Relaxed point defects in TeGaGe (R-3m)

Each is one defect in a periodic cell, named by the atoms that it adds and removes. Nearby atoms may have rearranged, and its site needn't be the most stable one. Unless it was free, the lattice is the bulk crystal's, which may come from another functional.

One Ga vacancy (Ga15Ge16Te16, charge -1), relaxed in r2SCAN+rVV10:
47
Lattice="2.0248 -10.5213 0 -10.1241 -3.5071 0 0 -4.6761 -11.6913" pbc="T T T"
Ge 0.007 -7.196 -11.602
Ge -6.014 -17.65 -11.264
Ge -8.047 -14.096 -11.274
Ge 0.012 -14.083 -11.285
Ge -6.067 -10.561 -11.346
Ge -2.083 -10.608 -11.285
Ge -4.037 -7.058 -11.327
Ge -4.112 -14.12 -11.233
Ga 0.002 -7.187 -9.112
Ga -0.011 -14.113 -8.86
Ga -6.079 -10.55 -8.905
Ga -2.03 -10.575 -8.854
Ga -4.065 -7.064 -8.887
Ga -8.113 -14.071 -8.843
Ga -4.104 -14.113 -8.802
Ga -8.051 -7.092 -8.838
Te -1.984 -8.217 -7.657
Te 0.019 -4.862 -7.74
Te -0.001 -11.76 -7.596
Te -8.127 -11.707 -7.647
Te -4.067 -11.736 -7.602
Te -6.034 -8.256 -7.551
Te -4.057 -4.745 -7.575
Te -6.126 -15.286 -7.54
Te -4.003 -13.859 -4.145
Te -8.168 -13.839 -4.065
Te -6.129 -10.418 -4.079
Te -2.014 -10.286 -4.1
Te -8.129 -6.881 -4.11
Te -4.013 -6.928 -4.09
Te -1.968 -3.413 -4.113
Te -0.007 -6.341 -3.119
Ga -8.054 -4.568 -2.966
Ga -0.048 -11.659 -2.927
Ga -4.037 -11.539 -2.869
Ga -6.141 -8.021 -2.903
Ga -3.969 -4.536 -2.932
Ga -8.108 -11.557 -2.701
Ga -2.04 -8.017 -2.697
Ge -0.01 -4.995 -0.561
Ge -6.066 -8.218 -0.452
Ge -8.084 -4.731 -0.524
Ge -4.056 -4.703 -0.482
Ge -2.035 -1.203 -0.488
Ge -4.055 -11.737 -0.428
Ge -8.025 -11.767 -0.293
Ge -2.1 -8.28 -0.305

One Ga vacancy (Ga15Ge16Te16, charge -3), relaxed in r2SCAN+rVV10:
47
Lattice="2.0248 -10.5213 0 -10.1241 -3.5071 0 0 -4.6761 -11.6913" pbc="T T T"
Ge -1.908 -10.471 -11.366
Ge -6.079 -17.541 -11.277
Ge -8.199 -13.97 -11.339
Ge -4.041 -14.02 -11.294
Ge 0.008 -14.029 -11.291
Ge -6.073 -10.529 -11.296
Ge 0.015 -7.126 -11.347
Ge -4.027 -7.033 -11.297
Ga -8.09 -14.061 -8.911
Ga -4.066 -14.072 -8.859
Ga 0.014 -14.051 -8.855
Ga -6.083 -10.556 -8.863
Ga -2.035 -10.561 -8.94
Ga -4.043 -7.055 -8.862
Ga 0.006 -7.011 -8.917
Ga -8.113 -7.027 -8.838
Te -8.113 -11.721 -7.601
Te -4.062 -11.736 -7.583
Te -0.001 -11.701 -7.606
Te -6.074 -8.218 -7.575
Te -2 -8.225 -7.62
Te -4.041 -4.711 -7.584
Te -6.06 -15.231 -7.539
Te 0.013 -4.686 -7.541
Te -1.974 -3.51 -4.056
Te -8.106 -14.026 -4.029
Te -4.083 -13.984 -4.045
Te -6.109 -10.476 -4.022
Te -2.057 -10.481 -4.048
Te -8.168 -7.016 -4.03
Te -4.025 -6.967 -4.03
Te -0.01 -6.913 -4.035
Ga -0.027 -11.757 -2.844
Ga -4.066 -11.656 -2.811
Ga -8.202 -11.646 -2.835
Ga -6.136 -8.07 -2.837
Ga -1.94 -8.119 -2.837
Ga -8.097 -4.737 -2.832
Ga -3.982 -4.577 -2.843
Ge 0.014 -4.663 -0.907
Ge -8.095 -11.656 -0.391
Ge -4.049 -11.69 -0.369
Ge -6.099 -8.204 -0.394
Ge -2.02 -8.155 -0.395
Ge -8.122 -4.68 -0.387
Ge -4.028 -4.707 -0.399
Ge -1.992 -1.171 -0.397

One Ga vacancy (Ga15Ge16Te16, charge -2, atomic moments summing to 0.6 μB), loosely relaxed in r2SCAN+rVV10:
47
Lattice="2.0248 -10.5213 0 -10.1241 -3.5071 0 0 -4.6761 -11.6913" pbc="T T T"
Ge -1.96 -10.508 -11.399
Ge 0.019 -7.087 -11.407
Ge -8.116 -14.016 -11.347
Ge -4.03 -14.048 -11.269
Ge 0.019 -14.039 -11.291
Ge -6.061 -10.532 -11.305
Ge -4.025 -7.036 -11.292
Ge -6.048 -17.557 -11.25
Ga -2.003 -10.542 -8.955
Ga 0.005 -7.045 -8.956
Ga -8.104 -14.054 -8.902
Ga 0.002 -14.08 -8.852
Ga -6.07 -10.532 -8.867
Ga -4.064 -7.051 -8.852
Ga -4.055 -14.08 -8.843
Ga -8.1 -7.034 -8.817
Te -8.11 -11.711 -7.618
Te -4.031 -11.716 -7.62
Te 0.001 -11.717 -7.619
Te -1.992 -8.222 -7.633
Te -4.048 -4.718 -7.554
Te 0.007 -4.73 -7.571
Te -6.077 -15.222 -7.546
Te -6.075 -8.214 -7.535
Te -8.118 -13.991 -4.057
Te -4.095 -13.97 -4.101
Te -2.063 -10.47 -4.094
Te -4.039 -6.961 -4.07
Te -1.985 -3.489 -4.11
Te -6.112 -10.475 -4.038
Te -8.278 -7.052 -3.849
Te -0.043 -6.76 -3.776
Ga -0.035 -11.739 -2.888
Ga -3.992 -4.564 -2.898
Ga -4.068 -11.654 -2.83
Ga -8.19 -11.641 -2.821
Ga -6.12 -8.069 -2.848
Ga -1.995 -8.146 -2.833
Ga -8.096 -4.684 -2.847
Ge 0.045 -4.714 -0.754
Ge -8.059 -11.699 -0.382
Ge -4.04 -11.702 -0.384
Ge -6.048 -8.205 -0.406
Ge -2.03 -8.197 -0.396
Ge -8.095 -4.666 -0.408
Ge -4.04 -4.689 -0.448
Ge -2.014 -1.17 -0.437

One Ge vacancy (Ga16Ge15Te16, charge -2), loosely relaxed in r2SCAN+rVV10:
47
Lattice="2.0248 -10.5213 0 -10.1241 -3.5071 0 0 -4.6761 -11.6913" pbc="T T T"
Ge -8.065 -14.07 -11.36
Ge -2.048 -10.59 -11.374
Ge -6.071 -10.55 -11.395
Ge -4.018 -7.052 -11.384
Ge -6.003 -17.634 -11.291
Ge -4.087 -14.123 -11.278
Ge 0.016 -14.066 -11.346
Ga 0.007 -7.157 -9.216
Ga -6.082 -10.555 -8.952
Ga -2.042 -10.577 -8.954
Ga -8.074 -14.074 -8.935
Ga -4.101 -14.111 -8.851
Ga -0.003 -14.089 -8.92
Ga -8.046 -7.083 -8.865
Ga -4.051 -7.058 -8.94
Te 0.015 -4.85 -7.785
Te -8.134 -11.71 -7.713
Te -4.064 -11.733 -7.651
Te 0.012 -11.732 -7.674
Te -1.969 -8.217 -7.732
Te -6.11 -15.278 -7.564
Te -6.019 -8.253 -7.595
Te -4.048 -4.737 -7.628
Te -4.016 -13.881 -4.19
Te -2.025 -10.306 -4.16
Te -1.99 -3.413 -4.172
Te -8.167 -13.856 -4.115
Te -6.133 -10.415 -4.113
Te -8.173 -6.911 -4.052
Te -4.031 -6.928 -4.132
Te -0.013 -6.404 -3.211
Ga -0.055 -11.664 -2.965
Ga -8.061 -4.562 -2.972
Ga -3.973 -4.539 -2.96
Ga -4.043 -11.554 -2.918
Ga -6.131 -8.024 -2.909
Ga -2.045 -8.044 -2.752
Ga -8.117 -11.576 -2.746
Ga -0.004 -4.997 -0.668
Ge -4.042 -11.739 -0.472
Ge -6.047 -8.226 -0.465
Ge -8.096 -4.706 -0.533
Ge -4.049 -4.711 -0.511
Ge -2.006 -1.187 -0.525
Ge -2.101 -8.267 -0.351
Ge -8.007 -11.752 -0.334
Ge 0.016 -2.547 -0.005

One Ge vacancy (Ga16Ge15Te16, charge -4), loosely relaxed in r2SCAN+rVV10:
47
Lattice="2.0248 -10.5213 0 -10.1241 -3.5071 0 0 -4.6761 -11.6913" pbc="T T T"
Ge -1.868 -10.432 -11.491
Ge 0.013 -7.183 -11.48
Ge -8.238 -13.942 -11.444
Ge -6.095 -10.533 -11.356
Ge -4.013 -7.033 -11.359
Ge -6.071 -17.535 -11.301
Ge -4.041 -14.027 -11.311
Ge 0.006 -14.001 -11.331
Ga -2.063 -10.556 -9.07
Ga -8.062 -14.09 -9.024
Ga -0.001 -6.996 -9.047
Ga -4.075 -14.084 -8.874
Ga 0.031 -14.032 -8.897
Ga -6.088 -10.586 -8.923
Ga -4.03 -7.06 -8.924
Ga -8.104 -7.021 -8.86
Te -8.134 -11.734 -7.704
Te -0.013 -11.669 -7.707
Te -1.984 -8.234 -7.712
Te -4.077 -11.754 -7.625
Te -6.053 -8.237 -7.633
Te -4.021 -4.722 -7.635
Te 0.022 -4.663 -7.58
Te -6.042 -15.243 -7.537
Te -8.114 -14.024 -4.086
Te -4.076 -13.979 -4.112
Te -6.097 -10.471 -4.075
Te -2.047 -10.484 -4.102
Te -4.021 -6.963 -4.089
Te -8.18 -7.027 -3.981
Te -0.012 -6.9 -3.994
Te -1.94 -3.53 -4.009
Ga -8.172 -11.662 -2.854
Ga -0.023 -11.737 -2.861
Ga -6.098 -8.08 -2.851
Ga -4.006 -4.578 -2.87
Ga -4.059 -11.657 -2.844
Ga -1.955 -8.133 -2.841
Ga -8.089 -4.709 -2.85
Ga 0.016 -4.668 -1.193
Ge -4.044 -11.689 -0.401
Ge -8.077 -11.639 -0.414
Ge -6.099 -8.223 -0.416
Ge -2.042 -8.133 -0.398
Ge -8.151 -4.666 -0.407
Ge -4.039 -4.723 -0.432
Ge -1.97 -1.145 -0.42

One Ge vacancy (Ga16Ge15Te16, charge -3, atomic moments summing to 0.6 μB), relaxed in r2SCAN+rVV10:
47
Lattice="2.0248 -10.5213 0 -10.1241 -3.5071 0 0 -4.6761 -11.6913" pbc="T T T"
Ge 0.02 -7.105 -11.477
Ge -8.136 -14.007 -11.432
Ge 0.006 -14.026 -11.35
Ge -6.082 -10.537 -11.357
Ge -1.966 -10.499 -11.442
Ge -4.021 -7.037 -11.357
Ge -6.053 -17.549 -11.301
Ge -4.043 -14.047 -11.319
Ga -8.079 -14.058 -9.007
Ga -2.056 -10.552 -9.014
Ga 0.002 -7.028 -9.031
Ga -4.06 -14.08 -8.889
Ga 0.009 -14.061 -8.917
Ga -6.079 -10.557 -8.921
Ga -4.039 -7.055 -8.92
Ga -8.11 -7.042 -8.865
Te -8.126 -11.726 -7.693
Te -0.001 -11.688 -7.714
Te -1.985 -8.226 -7.693
Te -6.072 -15.229 -7.599
Te -4.062 -11.74 -7.635
Te -6.053 -8.221 -7.621
Te -4.033 -4.723 -7.629
Te 0.001 -4.709 -7.618
Te -8.125 -13.999 -4.115
Te -4.064 -13.973 -4.133
Te -6.097 -10.477 -4.083
Te -2.037 -10.455 -4.12
Te -4.031 -6.954 -4.121
Te -1.956 -3.508 -4.075
Te -8.207 -7.02 -3.97
Te -0.007 -6.785 -3.842
Ga -8.165 -11.655 -2.86
Ga -0.02 -11.735 -2.907
Ga -4.041 -11.649 -2.872
Ga -6.106 -8.067 -2.899
Ga -1.976 -8.111 -2.862
Ga -8.095 -4.686 -2.898
Ga -3.992 -4.577 -2.915
Ga 0.015 -4.722 -0.726
Ge -6.062 -8.208 -0.46
Ge -8.11 -4.659 -0.453
Ge -4.054 -4.705 -0.47
Ge -1.999 -1.159 -0.459
Ge -8.064 -11.693 -0.424
Ge -4.038 -11.701 -0.43
Ge -2.047 -8.182 -0.427

One Te vacancy (Ga16Ge16Te15, charge +2), relaxed in r2SCAN+rVV10:
47
Lattice="2.0248 -10.5213 0 -10.1241 -3.5071 0 0 -4.6761 -11.6913" pbc="T T T"
Ge -6.085 -17.555 -11.382
Ge 0.014 -14.035 -11.402
Ge 0.002 -6.949 -11.356
Ge -8.084 -14.014 -11.272
Ge -4.054 -14.03 -11.255
Ge -6.051 -10.536 -11.275
Ge -2.036 -10.507 -11.254
Ge -4.061 -7.027 -11.285
Ga -0.345 -13.874 -9.015
Ga -0.001 -7.389 -8.977
Ga -7.763 -6.869 -9
Ga -8.09 -14.095 -8.844
Ga -4.066 -14.042 -8.805
Ga -6.079 -10.56 -8.843
Ga -2.085 -10.552 -8.809
Ga -4.028 -7.037 -8.849
Te 0.009 -11.746 -7.553
Te -6.096 -15.284 -7.511
Te -8.109 -11.72 -7.544
Te -4.074 -11.726 -7.508
Te -6.082 -8.222 -7.541
Te -2.007 -8.18 -7.513
Te -4.017 -4.722 -7.526
Te -8.102 -13.993 -4.1
Te -4.043 -13.998 -4.099
Te -6.073 -10.485 -4.1
Te -2.025 -10.478 -4.095
Te -8.113 -7.006 -4.083
Te -4.062 -6.979 -4.098
Te -0.013 -6.96 -4.053
Te -2.013 -3.498 -4.102
Ga -8.09 -11.653 -2.857
Ga -4.041 -11.662 -2.855
Ga 0.006 -11.681 -2.875
Ga -8.092 -4.655 -2.868
Ga -6.066 -8.157 -2.83
Ga -2.038 -8.148 -2.838
Ga -4.041 -4.646 -2.838
Ga 0 -4.629 -2.793
Ge -8.096 -11.651 -0.42
Ge -4.038 -11.669 -0.406
Ge -6.069 -8.18 -0.391
Ge -2.063 -8.152 -0.394
Ge -8.057 -4.694 -0.43
Ge -4.054 -4.673 -0.399
Ge -2.064 -1.179 -0.434
Ge -0.005 -4.669 -0.345

One Te vacancy (Ga16Ge16Te15, charge -2), relaxed in r2SCAN+rVV10:
47
Lattice="2.0248 -10.5213 0 -10.1241 -3.5071 0 0 -4.6761 -11.6913" pbc="T T T"
Ge -6.142 -17.579 -11.254
Ge -8.125 -14.033 -11.288
Ge -4.087 -14.023 -11.273
Ge -6.114 -10.496 -11.306
Ge -2.053 -10.487 -11.27
Ge -4.062 -6.993 -11.296
Ge -0.045 -14.016 -11.163
Ge -0.01 -6.914 -11.245
Ga -6.045 -10.567 -8.854
Ga -4.01 -7.005 -8.852
Ga -4.088 -14.159 -8.834
Ga -8.115 -14.091 -8.845
Ga -1.938 -10.456 -8.83
Ga -8.426 -7.642 -8.844
Ga 0.333 -6.371 -8.834
Ga 0.48 -14.351 -8.693
Te -6.183 -15.528 -7.715
Te -1.804 -7.944 -7.718
Te -4.023 -4.675 -7.651
Te 0.004 -11.766 -7.645
Te -8.057 -11.723 -7.624
Te -4.01 -11.73 -7.636
Te -6.007 -8.249 -7.612
Te -4.05 -13.979 -4.158
Te -8.131 -13.991 -4.147
Te -6.097 -10.497 -4.097
Te -2.068 -10.468 -4.078
Te -8.145 -7.03 -4.148
Te -4.082 -6.98 -4.135
Te -2.026 -3.479 -4.125
Te -0.033 -6.962 -4.041
Ga -8.098 -4.663 -2.928
Ga -4.061 -4.644 -2.859
Ga -8.116 -11.68 -2.812
Ga -4.079 -11.676 -2.8
Ga -0.01 -11.654 -2.841
Ga -6.093 -8.154 -2.842
Ga -2.075 -8.135 -2.789
Ga -0.022 -4.617 -2.768
Ge -8.132 -4.66 -0.51
Ge -8.166 -11.703 -0.394
Ge -4.114 -11.697 -0.354
Ge -6.108 -8.164 -0.401
Ge -2.048 -8.166 -0.356
Ge -4.081 -4.652 -0.415
Ge -2.055 -1.111 -0.417
Ge -0.024 -4.603 -0.322

One Te vacancy (Ga16Ge16Te15, charge -4), relaxed in r2SCAN+rVV10:
47
Lattice="2.0248 -10.5213 0 -10.1241 -3.5071 0 0 -4.6761 -11.6913" pbc="T T T"
Ge -8.107 -14.053 -11.278
Ge -4.042 -14.044 -11.302
Ge -6.108 -10.503 -11.305
Ge -2.02 -10.538 -11.297
Ge -4.031 -6.993 -11.306
Ge -6.065 -17.516 -11.207
Ge 0.034 -14.046 -11.182
Ge -0.008 -6.923 -11.079
Ga -4.076 -14.169 -8.851
Ga -8.093 -14.056 -8.812
Ga -2.008 -10.567 -8.85
Ga -6.139 -10.534 -8.848
Ga -8.721 -7.369 -8.767
Ga -4.056 -7.056 -8.843
Ga 0.682 -14.418 -8.722
Ga -0.024 -6.228 -8.541
Te -4.079 -11.766 -7.679
Te 0.009 -11.8 -7.688
Te -8.153 -11.701 -7.66
Te -6.141 -8.187 -7.695
Te -2.003 -8.22 -7.684
Te -3.984 -4.682 -7.716
Te -6.11 -15.334 -7.626
Te -1.986 -10.478 -4.209
Te -4.076 -6.989 -4.157
Te -8.097 -13.999 -4.144
Te -4.041 -14.004 -4.143
Te -6.063 -10.487 -4.143
Te -8.123 -6.996 -4.117
Te -0.017 -6.939 -4.108
Te -2.012 -3.505 -4.139
Ga -3.993 -11.644 -2.872
Ga -4.047 -4.663 -2.85
Ga -8.096 -11.659 -2.848
Ga 0.007 -11.665 -2.849
Ga -6.074 -8.163 -2.843
Ga -2.03 -8.171 -2.85
Ga -8.099 -4.632 -2.829
Ga -0.001 -4.624 -2.753
Ge -8.101 -11.712 -0.437
Ge -4.065 -11.705 -0.439
Ge -6.086 -8.179 -0.4
Ge -1.985 -8.216 -0.404
Ge -4.057 -4.67 -0.406
Ge -8.151 -4.635 -0.412
Ge -2.003 -1.148 -0.428
Ge -0.002 -4.581 -0.303

One Te vacancy (Ga16Ge16Te15, charge -1, atomic moments summing to 0.6 μB), loosely relaxed in r2SCAN+rVV10:
47
Lattice="2.0248 -10.5213 0 -10.1241 -3.5071 0 0 -4.6761 -11.6913" pbc="T T T"
Ge -6.101 -17.587 -11.274
Ge -8.103 -14.032 -11.277
Ge -4.07 -14.039 -11.261
Ge 0.007 -14.043 -11.264
Ge -6.096 -10.505 -11.309
Ge -2.032 -10.497 -11.26
Ge -4.05 -7.004 -11.295
Ge 0.012 -6.927 -11.258
Ga -6.069 -10.553 -8.862
Ga -4.039 -7.025 -8.853
Ga 0.301 -14.292 -8.798
Ga -8.124 -14.05 -8.836
Ga -4.075 -14.147 -8.821
Ga -1.959 -10.499 -8.82
Ga -8.429 -7.509 -8.848
Ga 0.183 -6.356 -8.844
Te -6.179 -15.456 -7.67
Te -1.858 -7.993 -7.689
Te 0.031 -11.793 -7.615
Te -4.043 -11.729 -7.615
Te -8.135 -11.64 -7.644
Te -6.079 -8.229 -7.616
Te -4.014 -4.712 -7.594
Te -8.119 -13.989 -4.152
Te -4.036 -13.989 -4.149
Te -6.093 -10.495 -4.105
Te -2.059 -10.474 -4.086
Te -8.131 -7.032 -4.135
Te -4.048 -6.997 -4.094
Te -2.016 -3.494 -4.122
Te -0.03 -6.96 -4.027
Ga -0.003 -11.666 -2.87
Ga -8.093 -4.662 -2.931
Ga -8.105 -11.675 -2.83
Ga -4.078 -11.677 -2.817
Ga -6.079 -8.16 -2.834
Ga -2.043 -8.164 -2.768
Ga -4.05 -4.65 -2.846
Ga -0.009 -4.614 -2.761
Ge -8.111 -4.67 -0.51
Ge -8.106 -11.696 -0.406
Ge -4.084 -11.699 -0.367
Ge -6.088 -8.173 -0.393
Ge -4.063 -4.662 -0.403
Ge -2.034 -1.156 -0.443
Ge -2.038 -8.175 -0.33
Ge -0.005 -4.619 -0.315

One Te vacancy (Ga16Ge16Te15, charge -3, atomic moments summing to 0.6 μB), relaxed in r2SCAN+rVV10:
47
Lattice="2.0248 -10.5213 0 -10.1241 -3.5071 0 0 -4.6761 -11.6913" pbc="T T T"
Ge -8.115 -14.038 -11.283
Ge -4.064 -14.028 -11.286
Ge -6.115 -10.499 -11.304
Ge -2.043 -10.517 -11.282
Ge -4.053 -6.994 -11.304
Ge -6.117 -17.544 -11.223
Ge -0.012 -14.026 -11.189
Ge -0.016 -6.915 -11.165
Ga -6.086 -10.552 -8.85
Ga -4.023 -7.046 -8.854
Ga -4.065 -14.163 -8.843
Ga -8.09 -14.066 -8.832
Ga -1.968 -10.52 -8.837
Ga -8.571 -7.516 -8.787
Ga 0.579 -14.402 -8.736
Ga 0.153 -6.266 -8.704
Te -6.127 -15.416 -7.679
Te -4.041 -11.752 -7.652
Te 0.024 -11.807 -7.686
Te -6.059 -8.22 -7.651
Te -1.902 -8.104 -7.703
Te -3.978 -4.689 -7.693
Te -8.107 -11.706 -7.649
Te -4.083 -6.981 -4.152
Te -8.114 -14.001 -4.143
Te -4.045 -13.991 -4.141
Te -6.082 -10.49 -4.115
Te -2.031 -10.476 -4.138
Te -8.14 -7.01 -4.124
Te -0.028 -6.942 -4.072
Te -2.023 -3.491 -4.127
Ga -8.099 -4.647 -2.867
Ga -8.11 -11.67 -2.834
Ga -4.039 -11.659 -2.826
Ga -0.003 -11.661 -2.843
Ga -6.083 -8.154 -2.841
Ga -2.061 -8.148 -2.828
Ga -4.054 -4.656 -2.849
Ga -0.017 -4.617 -2.746
Ge -8.146 -4.644 -0.45
Ge -8.138 -11.701 -0.421
Ge -4.099 -11.697 -0.384
Ge -6.097 -8.169 -0.401
Ge -2.023 -8.187 -0.392
Ge -4.073 -4.662 -0.407
Ge -2.038 -1.128 -0.426
Ge -0.019 -4.593 -0.299

One interstitial Ga atom (Ga17Ge16Te16, charge +3), relaxed in r2SCAN+rVV10:
49
Lattice="2.0248 -10.5213 0 -10.1241 -3.5071 0 0 -4.6761 -11.6913" pbc="T T T"
Ge -4.036 -13.999 -11.571
Ge -6.093 -17.524 -11.303
Ge -8.095 -14.036 -11.315
Ge -0.004 -14.044 -11.313
Ge -6.066 -10.552 -11.294
Ge -1.996 -10.558 -11.274
Ge -4.033 -7.007 -11.293
Ge -0.025 -7.043 -11.228
Ga -4.034 -14.046 -9.212
Ga -8.168 -13.951 -8.866
Ga 0.086 -13.967 -8.873
Ga -8.106 -7.179 -8.855
Ga -4.094 -7.183 -8.853
Ga -6.206 -10.564 -8.844
Ga -1.909 -10.533 -8.822
Ga -0.068 -7.05 -8.792
Te -5.999 -15.19 -7.783
Te -4.101 -4.681 -7.754
Te -4.049 -11.804 -7.723
Te -8.145 -11.708 -7.51
Te 0.059 -11.713 -7.513
Te -6.093 -8.267 -7.528
Te -2.066 -8.24 -7.51
Te -0.026 -4.704 -7.537
Ga -4.052 -14.083 -6.212
Te 0.043 -6.961 -4.167
Te -8.091 -13.997 -4.098
Te -6.079 -10.495 -4.133
Te -2.012 -10.509 -4.139
Te -8.134 -6.959 -4.148
Te -4.046 -6.986 -4.14
Te -2.031 -3.484 -4.103
Te -4.037 -14.054 -3.618
Ga -6.102 -8.124 -2.911
Ga -1.96 -8.141 -2.936
Ga -8.097 -11.653 -2.847
Ga 0.001 -11.671 -2.835
Ga -4.044 -11.49 -2.805
Ga 0.011 -4.667 -2.85
Ga -8.278 -4.759 -2.724
Ga -3.844 -4.784 -2.726
Ge -6.122 -8.17 -0.482
Ge -1.97 -8.166 -0.501
Ge -8.118 -11.685 -0.4
Ge -4.049 -11.715 -0.394
Ge -0.006 -4.674 -0.394
Ge -2.011 -1.175 -0.391
Ge -8.128 -4.694 -0.289
Ge -4.03 -4.693 -0.292

One interstitial Ga atom (Ga17Ge16Te16, charge -1), relaxed in r2SCAN+rVV10:
49
Lattice="2.0248 -10.5213 0 -10.1241 -3.5071 0 0 -4.6761 -11.6913" pbc="T T T"
Ge -6.093 -17.493 -11.323
Ge -8.115 -13.997 -11.337
Ge -4.047 -13.983 -11.3
Ge 0.048 -13.982 -11.331
Ge -6.07 -10.481 -11.328
Ge -4.029 -6.968 -11.301
Ge -0.01 -6.987 -11.281
Ge -2.027 -10.498 -11.229
Ga -8.158 -14.012 -8.918
Ga -4.045 -14.01 -8.87
Ga 0.037 -14.028 -8.894
Ga -6.086 -10.541 -8.89
Ga -8.164 -7.01 -8.889
Ga -4.027 -6.991 -8.869
Ga -2.048 -10.531 -8.797
Ga -0.015 -6.996 -8.848
Te -6.1 -15.191 -7.653
Te -8.1 -11.7 -7.635
Te -4.094 -11.706 -7.565
Te 0.031 -11.704 -7.607
Te -6.077 -8.154 -7.645
Te -2.023 -8.162 -7.577
Te -4.05 -4.674 -7.59
Te 0.017 -4.678 -7.545
Ga -6.073 -5.807 -5.863
Te -6.025 -10.422 -4.159
Te -2.053 -3.426 -4.165
Te -8.099 -13.98 -4.135
Te -4.049 -13.975 -4.079
Te -2.027 -10.431 -4.084
Te -8.097 -6.935 -4.124
Te -4.024 -6.945 -4.068
Te -0.034 -6.923 -4.112
Ga -8.074 -11.602 -2.935
Ga 0.01 -11.626 -2.866
Ga -4.038 -11.59 -2.83
Ga -6.075 -8.122 -2.846
Ga -1.966 -8.127 -2.795
Ga -8.112 -4.617 -2.841
Ga -4.002 -4.603 -2.828
Ga -0.038 -4.594 -2.83
Ge -8.096 -11.635 -0.502
Ge -4.055 -11.65 -0.39
Ge -6.081 -8.149 -0.415
Ge -2.009 -8.141 -0.379
Ge -8.121 -4.639 -0.411
Ge -4.034 -4.635 -0.394
Ge -0.043 -4.643 -0.391
Ge -2.014 -1.119 -0.433

One interstitial Ga atom (Ga17Ge16Te16, charge -3), loosely relaxed in r2SCAN+rVV10:
49
Lattice="2.0248 -10.5213 0 -10.1241 -3.5071 0 0 -4.6761 -11.6913" pbc="T T T"
Ge -6.078 -10.503 -11.481
Ge -4.02 -7.076 -11.498
Ge -6.04 -17.511 -11.362
Ge 0.032 -14.117 -11.444
Ge -4.014 -13.997 -11.347
Ge -2.074 -10.406 -11.283
Ge 0.042 -7.003 -11.349
Ge -7.989 -14.064 -11.161
Ga -6.082 -10.567 -9.065
Ga -4.031 -7.018 -9.07
Ga 0.06 -13.937 -9.038
Ga -3.988 -14.014 -8.91
Ga -1.914 -10.477 -8.878
Ga -8.071 -6.995 -8.922
Ga 0.017 -6.986 -8.91
Ga -8.071 -14.113 -8.696
Ga 0.03 -11.711 -8.208
Te -4.084 -11.623 -7.762
Te -6.017 -8.231 -7.797
Te -3.961 -4.727 -7.793
Te -8.063 -11.652 -7.693
Te -2.025 -8.105 -7.669
Te 0.031 -4.649 -7.697
Te -5.927 -15.228 -7.584
Te -1.334 -12.479 -6.178
Te -8.117 -13.995 -4.252
Te -4.037 -13.928 -4.273
Te -6.091 -10.49 -4.213
Te -4.066 -7.024 -4.246
Te -8.12 -6.986 -4.094
Te 0.009 -6.972 -4.081
Te -1.855 -3.629 -4.094
Te -2.019 -10.304 -3.999
Ga 0.022 -11.736 -2.987
Ga -4.055 -4.675 -3.047
Ga -8.08 -4.583 -2.963
Ga -8.081 -11.677 -2.889
Ga -4.046 -11.617 -2.923
Ga -6.061 -8.169 -2.914
Ga -2.058 -8.017 -2.729
Ga 0.064 -4.723 -2.66
Ge -4.05 -4.7 -0.649
Ge -1.987 -1.228 -0.58
Ge -8.083 -11.676 -0.452
Ge -4.024 -11.658 -0.493
Ge -6.068 -8.196 -0.487
Ge -8.1 -4.629 -0.532
Ge -1.984 -8.08 -0.336
Ge 0.1 -4.716 -0.27

One interstitial Ga atom (Ga17Ge16Te16, charge +2, atomic moments summing to 0.6 μB), relaxed in r2SCAN+rVV10:
49
Lattice="2.0248 -10.5213 0 -10.1241 -3.5071 0 0 -4.6761 -11.6913" pbc="T T T"
Ge -4.041 -13.977 -11.477
Ge -6.09 -17.535 -11.334
Ge -8.106 -14.032 -11.348
Ge 0.006 -14.041 -11.331
Ge -1.963 -10.556 -11.259
Ge -6.073 -10.539 -11.32
Ge -4.03 -7.014 -11.306
Ge -0.032 -7.053 -11.226
Ga -4.047 -14.015 -9.109
Ga -8.179 -13.987 -8.908
Ga 0.056 -14.007 -8.894
Ga -6.172 -10.554 -8.881
Ga -8.113 -7.144 -8.901
Ga -4.072 -7.134 -8.87
Ga -1.909 -10.542 -8.829
Ga -0.059 -7.061 -8.799
Te -6.059 -15.213 -7.787
Te -4.047 -11.731 -7.707
Te -4.079 -4.688 -7.732
Te -8.126 -11.724 -7.558
Te -6.094 -8.241 -7.583
Te -0.014 -4.706 -7.576
Te 0.058 -11.74 -7.533
Te -2.059 -8.239 -7.529
Ga -4.102 -14.068 -6.075
Te -8.114 -6.971 -4.181
Te 0.033 -6.971 -4.174
Te -8.096 -14.006 -4.129
Te -6.067 -10.503 -4.14
Te -2.016 -10.51 -4.129
Te -4.04 -6.992 -4.138
Te -2.032 -3.487 -4.128
Te -6.068 -3.541 -3.41
Ga -8.095 -11.661 -2.869
Ga -6.093 -8.135 -2.906
Ga -1.963 -8.146 -2.912
Ga 0.019 -4.658 -2.883
Ga 0.006 -11.679 -2.844
Ga -4.044 -11.47 -2.765
Ga -8.322 -4.793 -2.726
Ga -3.818 -4.796 -2.711
Ge -6.113 -8.169 -0.477
Ge -1.981 -8.165 -0.476
Ge -8.113 -11.687 -0.431
Ge -4.046 -11.677 -0.361
Ge -0.004 -4.666 -0.431
Ge -2.008 -1.177 -0.401
Ge -8.153 -4.707 -0.314
Ge -4.001 -4.707 -0.291
